Relaxed structures: P-6m2 WC(11-20) on I4/mmm TiAl3(112)

2 cells of WC(11-20) on 1 of TiAl3(112), with [1-100] along [11-1]; the film is strained by +0.5% and −4.8% in the plane and +1.2% along its normal. The learned potential PET-MAD placed the film on the substrate, for up to three pairs of terminations. DFT then relaxed up to 6 Å on each side of the interface, with the rest of the substrate held and the rest of the film rigid, and the same atoms of each slab alone.

The strained slab of P-6m2 WC(11-20) alone (16 C and 16 W atoms), relaxed in r2SCAN+rVV10:
32
Lattice="5.0545 0 0 0 5.3961 0 0 0 24" pbc="T T F"
W 1.991 0.003 6.954
C 0.485 1.352 7.002
W 1.991 2.701 6.954
C 0.485 4.05 7.002
W 4.602 0.003 8.336
C 2.923 1.352 8.342
W 4.602 2.701 8.336
C 2.923 4.05 8.342
W 2.072 0.003 9.812
C 0.382 1.352 9.811
W 2.072 2.701 9.812
C 0.382 4.05 9.811
W 4.593 0.003 11.276
C 2.91 1.352 11.28
W 4.593 2.701 11.276
C 2.91 4.051 11.28
W 2.067 0.004 12.74
C 0.376 1.351 12.743
W 2.067 2.702 12.74
C 0.376 4.05 12.743
W 4.601 0.004 14.208
C 2.906 1.351 14.201
W 4.601 2.702 14.208
C 2.906 4.049 14.201
W 2.081 0.005 15.707
C 0.39 1.35 15.687
W 2.081 2.703 15.707
C 0.39 4.048 15.687
C 3.026 1.35 16.99
C 3.026 4.048 16.99
W 4.513 0.004 17.058
W 4.513 2.702 17.058
